Relaxed structures from a DFT study of SiOC(CH3)(CHC(CH3)(O)) adsorbed on Si-terminated PtSi(011) (axes b < a < c)

They can include metastable forms and reference structures, such as a clean host or a free molecule. Learned potentials proposed many of the starting structures, and made any amorphous part.

A slab (C5H7O2Pt48Si49), relaxed in rev-vdW-DF2 with the first 48 atoms held:
111
Lattice="13.2958 0 0 -5.9615 11.8844 0 0 0 25" pbc="T T F"
Si 6.135 1.099 6
Si 12.101 1.52 6
Si 1.321 4.07 6
Si 7.286 4.491 6
Si -3.494 7.041 6
Si 2.472 7.462 6
Si 4.988 10.012 6
Si -2.342 10.433 6
Pt 3.877 0.831 6.859
Pt 8.06 2.352 6.859
Pt -0.938 3.802 6.859
Pt 3.245 5.323 6.859
Pt 7.544 6.773 6.859
Pt -1.569 8.294 6.859
Pt 2.729 9.744 6.859
Pt 6.912 11.265 6.859
Pt 10.164 0.376 7.21
Pt 1.167 1.826 7.21
Pt 5.35 3.347 7.21
Pt 9.648 4.797 7.21
Pt 0.535 6.318 7.21
Pt 4.834 7.768 7.21
Pt -4.279 9.289 7.21
Pt 0.019 10.739 7.21
Si 7.906 0.108 8.069
Si 10.422 2.658 8.069
Si 3.091 3.079 8.069
Si 5.607 5.629 8.069
Si -1.723 6.051 8.069
Si 0.793 8.601 8.069
Si 6.758 9.022 8.069
Si -4.021 11.572 8.069
Si 4.608 0.151 9.099
Si 7.124 2.701 9.099
Si -0.206 3.122 9.099
Si 2.31 5.672 9.099
Si 8.275 6.093 9.099
Si -2.505 8.643 9.099
Si 3.461 9.065 9.099
Si 5.977 11.615 9.099
Pt 0.567 0.984 9.958
Pt 4.866 2.433 9.958
Pt 9.049 3.955 9.958
Pt 0.051 5.405 9.958
Pt 4.234 6.926 9.958
Pt 8.533 8.376 9.958
Pt -0.58 9.897 9.958
Pt 3.719 11.347 9.958
Pt 6.935 0.505 10.281
Pt 11.161 1.969 10.276
Pt 2.15 3.445 10.267
Pt 6.363 4.934 10.287
Pt -2.686 6.414 10.261
Pt 1.534 7.907 10.274
Pt 5.823 9.374 10.27
Pt -3.268 10.873 10.256
Si 1.699 10.241 11.032
Si 2.849 1.294 11.129
Si 8.93 1.663 11.148
Si -1.979 4.275 11.128
Si 6.556 7.225 11.12
Si -0.708 7.579 11.112
Si 7.803 10.555 11.132
Si 4.142 4.581 11.151
Si 3.237 7.1 12.187
Si 4.388 10.612 12.223
Si -0.43 1.241 12.296
Si 5.55 1.649 12.318
Si 8.005 4.207 12.321
Si 0.691 4.587 12.29
Si 9.163 7.592 12.321
Si -1.59 10.152 12.298
Pt 1.565 2.45 13.034
Pt 9.989 5.426 13.033
Pt 5.196 8.488 12.999
Pt 10.523 0.95 13.098
Pt 5.689 3.941 13.086
Pt 0.866 6.869 13.06
Pt 2.41 9.237 13.111
Pt -3.902 9.895 13.052
Pt 0.42 11.312 13.057
Pt 3.59 0.432 13.216
Pt -1.274 3.373 13.204
Pt 3.02 4.908 13.236
Pt -1.773 7.859 13.229
Pt 6.712 10.861 13.22
Pt 7.858 1.894 13.265
Pt 7.154 6.405 13.273
Si 0.199 9.095 14.102
Si 1.312 0.197 14.187
Si 3.804 2.72 14.201
Si 9.758 3.171 14.173
Si -1.028 5.661 14.156
Si 7.463 8.687 14.192
Si 2.664 11.531 14.151
Si 4.873 6.222 14.276
Si 3.661 8.381 14.974
O 0.325 9.162 15.766
C 2.979 10.902 16.024
O 3.561 9.557 16.133
H 4.96 11.762 16.232
C 0.473 10.302 16.532
H -1.582 10.871 16.501
H 9.598 0.99 16.663
C 1.618 11.01 16.659
C 3.975 11.828 16.715
C -0.792 10.655 17.243
H 1.526 11.874 17.323
H -1.141 9.802 17.845
H 4.074 11.54 17.774
H -0.668 11.53 17.892

A slab (C5H7O2Pt48Si49), relaxed in rev-vdW-DF2 with the first 48 atoms held:
111
Lattice="13.2958 0 0 -5.9615 11.8844 0 0 0 25" pbc="T T F"
Si 6.135 1.099 6
Si 12.101 1.52 6
Si 1.321 4.07 6
Si 7.286 4.491 6
Si -3.494 7.041 6
Si 2.472 7.462 6
Si 4.988 10.012 6
Si -2.342 10.433 6
Pt 3.877 0.831 6.859
Pt 8.06 2.352 6.859
Pt -0.938 3.802 6.859
Pt 3.245 5.323 6.859
Pt 7.544 6.773 6.859
Pt -1.569 8.294 6.859
Pt 2.729 9.744 6.859
Pt 6.912 11.265 6.859
Pt 10.164 0.376 7.21
Pt 1.167 1.826 7.21
Pt 5.35 3.347 7.21
Pt 9.648 4.797 7.21
Pt 0.535 6.318 7.21
Pt 4.834 7.768 7.21
Pt -4.279 9.289 7.21
Pt 0.019 10.739 7.21
Si 7.906 0.108 8.069
Si 10.422 2.658 8.069
Si 3.091 3.079 8.069
Si 5.607 5.629 8.069
Si -1.723 6.051 8.069
Si 0.793 8.601 8.069
Si 6.758 9.022 8.069
Si -4.021 11.572 8.069
Si 4.608 0.151 9.099
Si 7.124 2.701 9.099
Si -0.206 3.122 9.099
Si 2.31 5.672 9.099
Si 8.275 6.093 9.099
Si -2.505 8.643 9.099
Si 3.461 9.065 9.099
Si 5.977 11.615 9.099
Pt 0.567 0.984 9.958
Pt 4.866 2.433 9.958
Pt 9.049 3.955 9.958
Pt 0.051 5.405 9.958
Pt 4.234 6.926 9.958
Pt 8.533 8.376 9.958
Pt -0.58 9.897 9.958
Pt 3.719 11.347 9.958
Pt 6.952 0.463 10.285
Pt 11.172 1.966 10.283
Pt 2.139 3.457 10.3
Pt 6.354 4.941 10.262
Pt -2.668 6.411 10.274
Pt 1.553 7.895 10.262
Pt 5.804 9.381 10.254
Pt -3.279 10.878 10.252
Si 2.804 1.297 11.133
Si -1.946 4.267 11.129
Si 4.125 4.627 11.144
Si 6.511 7.244 11.122
Si -0.671 7.561 11.123
Si 1.755 10.197 11.053
Si 7.785 10.554 11.127
Si 8.944 1.648 11.167
Si 5.514 1.671 12.129
Si -0.402 1.227 12.323
Si 8.085 4.215 12.267
Si 0.787 4.586 12.332
Si 3.25 7.136 12.322
Si 9.21 7.58 12.288
Si -1.607 10.103 12.265
Si 4.397 10.569 12.301
Pt 5.773 3.94 13.014
Pt 10.059 5.405 13.042
Pt 5.216 8.38 13.039
Pt -3.907 9.884 13.03
Pt 0.36 11.368 13.019
Pt 10.508 0.972 13.121
Pt 1.612 2.388 13.125
Pt 0.935 6.905 13.084
Pt 3.606 0.404 13.191
Pt -1.199 3.377 13.206
Pt 7.26 6.369 13.194
Pt -1.757 7.839 13.22
Pt 2.432 9.366 13.17
Pt 6.696 10.824 13.221
Pt 7.785 1.952 13.332
Pt 3.112 4.845 13.287
Si 0.181 9.097 14.1
Si 1.324 0.15 14.189
Si 4.025 2.643 14.248
Si 9.801 3.18 14.161
Si -0.962 5.671 14.182
Si 5.012 6.135 14.198
Si 7.486 8.655 14.179
Si 2.639 11.632 14.178
Si 6.029 1.15 14.898
O 0.069 9.329 15.751
C 2.087 11.669 16.111
O 6.711 0.373 16.206
H 1.47 7.133 16.402
H 8.987 1.701 16.529
C 1.224 9.252 16.515
C 2.098 10.268 16.652
H 10.027 0.291 16.856
C 8.996 0.671 16.912
C 1.386 7.921 17.172
H 2.966 10.045 17.278
H 0.495 7.688 17.776
H 2.276 7.888 17.812
H 8.678 0.686 17.966

A slab (C5H7O2Pt48Si49), relaxed in rev-vdW-DF2 with the first 48 atoms held:
111
Lattice="13.2958 0 0 -5.9615 11.8844 0 0 0 25" pbc="T T F"
Si 6.135 1.099 6
Si 12.101 1.52 6
Si 1.321 4.07 6
Si 7.286 4.491 6
Si -3.494 7.041 6
Si 2.472 7.462 6
Si 4.988 10.012 6
Si -2.342 10.433 6
Pt 3.877 0.831 6.859
Pt 8.06 2.352 6.859
Pt -0.938 3.802 6.859
Pt 3.245 5.323 6.859
Pt 7.544 6.773 6.859
Pt -1.569 8.294 6.859
Pt 2.729 9.744 6.859
Pt 6.912 11.265 6.859
Pt 10.164 0.376 7.21
Pt 1.167 1.826 7.21
Pt 5.35 3.347 7.21
Pt 9.648 4.797 7.21
Pt 0.535 6.318 7.21
Pt 4.834 7.768 7.21
Pt -4.279 9.289 7.21
Pt 0.019 10.739 7.21
Si 7.906 0.108 8.069
Si 10.422 2.658 8.069
Si 3.091 3.079 8.069
Si 5.607 5.629 8.069
Si -1.723 6.051 8.069
Si 0.793 8.601 8.069
Si 6.758 9.022 8.069
Si -4.021 11.572 8.069
Si 4.608 0.151 9.099
Si 7.124 2.701 9.099
Si -0.206 3.122 9.099
Si 2.31 5.672 9.099
Si 8.275 6.093 9.099
Si -2.505 8.643 9.099
Si 3.461 9.065 9.099
Si 5.977 11.615 9.099
Pt 0.567 0.984 9.958
Pt 4.866 2.433 9.958
Pt 9.049 3.955 9.958
Pt 0.051 5.405 9.958
Pt 4.234 6.926 9.958
Pt 8.533 8.376 9.958
Pt -0.58 9.897 9.958
Pt 3.719 11.347 9.958
Pt 6.951 0.468 10.273
Pt 11.17 1.978 10.273
Pt 2.142 3.44 10.266
Pt 6.383 4.946 10.292
Pt -2.696 6.408 10.272
Pt 1.542 7.915 10.282
Pt 5.806 9.378 10.27
Pt -3.276 10.88 10.256
Si -0.73 7.623 11.023
Si 2.847 1.292 11.127
Si 8.932 1.653 11.127
Si -2.005 4.275 11.144
Si 4.159 4.588 11.116
Si 6.521 7.247 11.14
Si 7.793 10.55 11.126
Si 1.717 10.22 11.154
Si 0.677 4.582 12.249
Si 3.277 7.176 12.162
Si -0.456 1.217 12.288
Si 5.52 1.687 12.317
Si 8.027 4.234 12.335
Si 9.181 7.577 12.31
Si -1.605 10.161 12.28
Si 4.393 10.585 12.294
Pt 10.528 1.011 13.046
Pt 1.508 2.4 13.043
Pt 0.957 6.95 12.981
Pt -3.906 9.9 13.04
Pt 5.676 4.013 13.121
Pt 10.028 5.399 13.143
Pt -1.777 7.839 13.139
Pt 5.172 8.377 13.067
Pt 0.394 11.326 13.073
Pt 3.578 0.447 13.221
Pt 7.807 1.919 13.205
Pt -1.241 3.424 13.231
Pt 2.941 4.827 13.18
Pt 6.675 10.801 13.204
Pt 7.224 6.421 13.255
Pt 2.472 9.338 13.286
Si 0.136 9.08 14.062
Si 1.28 0.165 14.171
Si 3.798 2.732 14.197
Si 9.754 3.152 14.19
Si -0.916 5.753 14.151
Si 4.863 6.198 14.238
Si 7.494 8.693 14.214
Si 2.676 11.657 14.167
Si 2.339 6.586 14.943
O 0.079 8.962 15.726
C -0.195 5.885 16.023
O 1.234 6.161 16.099
H 0.167 3.768 16.313
H -2.365 9.902 16.297
C -0.918 8.342 16.455
C -1.017 7.002 16.598
H -1.481 4.29 16.747
C -0.419 4.577 16.773
C -1.853 9.32 17.084
H -1.865 6.664 17.199
H -2.608 8.82 17.703
H -1.292 10.038 17.702
H -0.109 4.693 17.824

A slab (C5H7O2Pt48Si49), relaxed in rev-vdW-DF2 with the first 48 atoms held:
111
Lattice="13.2958 0 0 -5.9615 11.8844 0 0 0 25" pbc="T T F"
Si 6.135 1.099 6
Si 12.101 1.52 6
Si 1.321 4.07 6
Si 7.286 4.491 6
Si -3.494 7.041 6
Si 2.472 7.462 6
Si 4.988 10.012 6
Si -2.342 10.433 6
Pt 3.877 0.831 6.859
Pt 8.06 2.352 6.859
Pt -0.938 3.802 6.859
Pt 3.245 5.323 6.859
Pt 7.544 6.773 6.859
Pt -1.569 8.294 6.859
Pt 2.729 9.744 6.859
Pt 6.912 11.265 6.859
Pt 10.164 0.376 7.21
Pt 1.167 1.826 7.21
Pt 5.35 3.347 7.21
Pt 9.648 4.797 7.21
Pt 0.535 6.318 7.21
Pt 4.834 7.768 7.21
Pt -4.279 9.289 7.21
Pt 0.019 10.739 7.21
Si 7.906 0.108 8.069
Si 10.422 2.658 8.069
Si 3.091 3.079 8.069
Si 5.607 5.629 8.069
Si -1.723 6.051 8.069
Si 0.793 8.601 8.069
Si 6.758 9.022 8.069
Si -4.021 11.572 8.069
Si 4.608 0.151 9.099
Si 7.124 2.701 9.099
Si -0.206 3.122 9.099
Si 2.31 5.672 9.099
Si 8.275 6.093 9.099
Si -2.505 8.643 9.099
Si 3.461 9.065 9.099
Si 5.977 11.615 9.099
Pt 0.567 0.984 9.958
Pt 4.866 2.433 9.958
Pt 9.049 3.955 9.958
Pt 0.051 5.405 9.958
Pt 4.234 6.926 9.958
Pt 8.533 8.376 9.958
Pt -0.58 9.897 9.958
Pt 3.719 11.347 9.958
Pt 11.168 1.958 10.21
Pt 6.365 4.935 10.25
Pt 6.95 0.475 10.285
Pt 2.153 3.438 10.266
Pt -2.693 6.428 10.286
Pt 1.543 7.901 10.261
Pt 5.822 9.389 10.29
Pt -3.286 10.882 10.272
Si -1.955 4.269 11.03
Si 2.869 1.289 11.115
Si 8.903 1.688 11.098
Si 4.148 4.598 11.134
Si 6.53 7.234 11.128
Si -0.686 7.593 11.119
Si 1.69 10.209 11.105
Si 7.776 10.546 11.255
Si 4.416 10.486 12.223
Si -0.335 1.171 12.255
Si 5.578 1.64 12.302
Si 8.068 4.157 12.338
Si 0.801 4.611 12.274
Si 3.261 7.14 12.296
Si 9.223 7.572 12.294
Si -1.566 10.133 12.289
Pt 10.622 0.985 12.842
Pt 1.605 2.407 13.043
Pt -1.149 3.391 13.049
Pt 5.257 8.353 13.034
Pt 5.759 3.943 13.05
Pt 10.048 5.329 13.067
Pt 0.91 6.894 13.063
Pt -3.916 9.893 13.059
Pt 0.409 11.329 13.102
Pt 3.627 0.415 13.199
Pt 3.066 4.858 13.232
Pt 7.292 6.361 13.207
Pt -1.778 7.851 13.22
Pt 2.429 9.298 13.159
Pt 7.914 1.88 13.276
Pt 6.658 10.868 13.553
Si 9.96 3.045 14.147
Si -1.044 5.683 14.068
Si 2.677 11.564 14.137
Si 1.383 0.204 14.228
Si 3.871 2.704 14.218
Si 5.005 6.12 14.175
Si 7.525 8.645 14.242
Si 0.161 9.072 14.156
Si 4.86 11.847 15.061
O -0.974 5.37 15.709
H 1.584 4.636 15.858
C 10.648 2.667 15.994
O 10.585 1.222 16.134
C -1.188 3.017 16.203
C -0.48 4.167 16.18
H -0.626 2.16 16.586
C 0.923 4.28 16.67
H 8.707 2.945 16.924
H 1.307 3.322 17.044
H 9.775 4.381 16.972
C 9.746 3.284 17.056
H 0.973 5.033 17.473
H 10.092 2.999 18.062

A slab (C5H7O2Pt48Si49), relaxed in rev-vdW-DF2 with the first 48 atoms held:
111
Lattice="13.2958 0 0 -5.9615 11.8844 0 0 0 25" pbc="T T F"
Si 6.135 1.099 6
Si 12.101 1.52 6
Si 1.321 4.07 6
Si 7.286 4.491 6
Si -3.494 7.041 6
Si 2.472 7.462 6
Si 4.988 10.012 6
Si -2.342 10.433 6
Pt 3.877 0.831 6.859
Pt 8.06 2.352 6.859
Pt -0.938 3.802 6.859
Pt 3.245 5.323 6.859
Pt 7.544 6.773 6.859
Pt -1.569 8.294 6.859
Pt 2.729 9.744 6.859
Pt 6.912 11.265 6.859
Pt 10.164 0.376 7.21
Pt 1.167 1.826 7.21
Pt 5.35 3.347 7.21
Pt 9.648 4.797 7.21
Pt 0.535 6.318 7.21
Pt 4.834 7.768 7.21
Pt -4.279 9.289 7.21
Pt 0.019 10.739 7.21
Si 7.906 0.108 8.069
Si 10.422 2.658 8.069
Si 3.091 3.079 8.069
Si 5.607 5.629 8.069
Si -1.723 6.051 8.069
Si 0.793 8.601 8.069
Si 6.758 9.022 8.069
Si -4.021 11.572 8.069
Si 4.608 0.151 9.099
Si 7.124 2.701 9.099
Si -0.206 3.122 9.099
Si 2.31 5.672 9.099
Si 8.275 6.093 9.099
Si -2.505 8.643 9.099
Si 3.461 9.065 9.099
Si 5.977 11.615 9.099
Pt 0.567 0.984 9.958
Pt 4.866 2.433 9.958
Pt 9.049 3.955 9.958
Pt 0.051 5.405 9.958
Pt 4.234 6.926 9.958
Pt 8.533 8.376 9.958
Pt -0.58 9.897 9.958
Pt 3.719 11.347 9.958
Pt 6.958 0.465 10.254
Pt 11.184 1.972 10.3
Pt 2.124 3.443 10.261
Pt 6.336 4.923 10.297
Pt -2.668 6.407 10.261
Pt 1.546 7.904 10.253
Pt 5.793 9.403 10.282
Pt -3.275 10.884 10.28
Si 2.829 1.309 11.131
Si 8.958 1.6 11.128
Si -1.951 4.271 11.137
Si 4.093 4.627 11.113
Si 6.507 7.252 11.061
Si -0.679 7.582 11.127
Si 1.701 10.205 11.126
Si 7.781 10.583 11.131
Si 8.068 4.153 12.129
Si -0.5 1.275 12.322
Si 5.491 1.641 12.286
Si 0.69 4.633 12.327
Si 3.237 7.165 12.316
Si 9.219 7.628 12.251
Si -1.606 10.149 12.297
Si 4.38 10.579 12.318
Pt 1.499 2.471 13.04
Pt 9.991 5.438 13.001
Pt 0.385 11.349 13.011
Pt 10.466 1 13.123
Pt 0.915 6.932 13.052
Pt 5.232 8.345 13.068
Pt -3.95 9.887 13.097
Pt 3.533 0.421 13.211
Pt 7.807 1.91 13.183
Pt 5.799 3.928 13.202
Pt 3.075 4.875 13.246
Pt 7.307 6.351 13.158
Pt -1.793 7.863 13.203
Pt 2.436 9.344 13.213
Pt 6.67 10.855 13.223
Pt -1.323 3.46 13.279
Si 7.454 8.654 14.118
Si 1.258 0.218 14.178
Si 3.788 2.694 14.17
Si -1.02 5.734 14.193
Si 5.017 6.149 14.189
Si 0.148 9.111 14.174
Si 2.629 11.632 14.184
Si 9.609 3.288 14.253
Si 7.542 4.644 14.928
O 7.566 8.37 15.762
C 5.498 6.002 16.131
O 6.768 5.272 16.261
H 4.394 4.157 16.47
C 6.446 8.403 16.574
H 6.177 10.52 16.553
C 5.578 7.382 16.725
H 3.459 5.639 16.795
C 4.455 5.177 16.877
C 6.311 9.708 17.29
H 4.759 7.598 17.417
H 7.234 9.931 17.848
H 4.733 5.111 17.941
H 5.459 9.71 17.98
